Relaxed structures: Fm-3m NiO(100) on R-3m CuCrO2(1-102)

1 cell of NiO(100) on 1 of CuCrO2(1-102), with [011] along [11-20]; the film is strained by +1.7% and +1.1% in the plane and −0.5% along its normal. The learned potential PET-MAD placed the film on the substrate, for up to three pairs of terminations. DFT then relaxed up to 6 Å on each side of the interface, with the rest of the substrate held and the rest of the film rigid, and the same atoms of each slab alone.

The interface (8 Cr, 8 Cu, 18 Ni and 34 O atoms), relaxed in r2SCAN+rVV10:
68
Lattice="2.9692 0 0 0 5.962 0 0 0 50.4" pbc="T T F"
O 0.002 3.904 6.95
Cr 1.486 2.896 7.538
Cu 0.001 5.671 7.52
O 2.968 1.534 7.913
O 1.485 3.154 9.455
Cr 2.968 1.928 9.896
Cu 1.486 4.929 9.948
O 1.484 0.74 10.429
O 0 2.414 11.841
Cr 1.485 1.199 12.355
Cu 0 4.18 12.355
O 0 5.946 12.87
O 1.485 1.718 14.272
Cr 0 0.502 14.787
Cu 1.485 3.484 14.787
O 1.485 5.25 15.302
O 0 1.021 16.704
Cu 0 2.787 17.219
Cr 1.485 5.768 17.219
O 0 4.553 17.733
O 1.485 0.324 19.136
Cu 1.485 2.09 19.65
Cr 0 5.071 19.65
O 1.485 3.854 20.166
O 2.969 5.532 21.579
Cu 2.969 1.338 22.077
Cr 1.484 4.312 22.1
O 2.969 3.106 22.59
O 1.484 4.72 24.069
Cu 1.484 0.554 24.283
Cr 2.969 3.474 24.547
O 1.484 2.267 24.851
O 2.969 3.785 26.602
Ni 1.485 2.139 26.796
Ni 1.484 5.236 26.76
O 0 0.679 26.894
O 1.485 2.213 28.834
Ni 0.001 3.676 28.805
O 1.485 5.128 28.835
Ni 0.001 0.683 28.864
O 0.001 0.686 30.904
Ni 1.486 2.184 30.895
O 0.001 3.668 30.89
Ni 1.486 5.151 30.895
Ni 0.002 0.692 32.954
O 1.486 2.182 32.954
Ni 0.002 3.673 32.954
O 1.486 5.163 32.954
O 0.002 0.697 35.018
Ni 1.486 2.187 35.018
O 0.002 3.678 35.018
Ni 1.486 5.168 35.018
Ni 0.002 0.702 37.082
O 1.486 2.193 37.082
Ni 0.002 3.683 37.082
O 1.486 5.174 37.082
O 0.001 0.701 39.159
Ni 1.485 2.192 39.176
O 0.001 3.683 39.159
Ni 1.485 5.173 39.175
O 1.484 2.192 41.246
O 1.483 5.173 41.244
Ni 2.968 0.702 41.265
Ni 2.968 3.683 41.265
Ni 1.484 2.192 43.346
Ni 1.484 5.172 43.345
O 2.969 0.701 43.363
O 2.968 3.682 43.363

The strained slab of Fm-3m NiO(100) alone (18 Ni and 18 O atoms), relaxed in r2SCAN+rVV10:
36
Lattice="2.9692 0 0 0 5.962 0 0 0 30.24" pbc="T T F"
O 0.004 0.663 6.865
Ni 1.488 2.15 6.882
O 0.004 3.645 6.865
Ni 1.488 5.131 6.882
Ni 0.003 0.67 8.906
O 1.488 2.163 8.921
Ni 0.003 3.651 8.906
O 1.488 5.144 8.921
O 0.003 0.672 10.987
Ni 1.488 2.162 10.984
O 0.003 3.653 10.987
Ni 1.488 5.143 10.984
Ni 0.003 0.671 13.056
O 1.488 2.162 13.056
Ni 0.003 3.652 13.056
O 1.488 5.143 13.056
O 0.003 0.676 15.121
Ni 1.488 2.167 15.121
O 0.003 3.658 15.121
Ni 1.488 5.148 15.121
Ni 0.003 0.682 17.185
O 1.488 2.172 17.185
Ni 0.003 3.663 17.185
O 1.488 5.153 17.185
O 0.002 0.681 19.262
Ni 1.487 2.172 19.279
O 0.002 3.663 19.262
Ni 1.487 5.153 19.278
O 1.485 2.172 21.349
O 1.485 5.153 21.347
Ni 0 0.682 21.368
Ni 0 3.662 21.368
Ni 1.485 2.171 23.449
Ni 1.485 5.152 23.448
O 0.001 0.68 23.466
O 0.001 3.662 23.465
